Relaxed crystal structures

HfZrW4 (F-43m), relaxed in r2SCAN:
{"group": "F-43m", "cell": {"a": 7.609}, "sites": [["Hf", "4a", 0, 0, 0], ["Zr", "4c", 0.25, 0.25, 0.25], ["W", "16e", 0.625, 0.625, 0.625]]}

WB (I41/amd), relaxed in PBEsol:
{"group": "I4_1/amd", "origin": 2, "cell": {"a": 3.12, "c": 16.856}, "sites": [["W", "8e", 0, 0.25, 0.072], ["B", "8e", 0, 0.25, 0.2187]]}

WIr (Pmma), relaxed in PBEsol:
{"group": "Pmma", "cell": {"a": 4.441, "b": 2.757, "c": 4.807}, "sites": [["W", "2e", 0.25, 0, 0.1725], ["Ir", "2f", 0.25, 0.5, 0.6763]]}
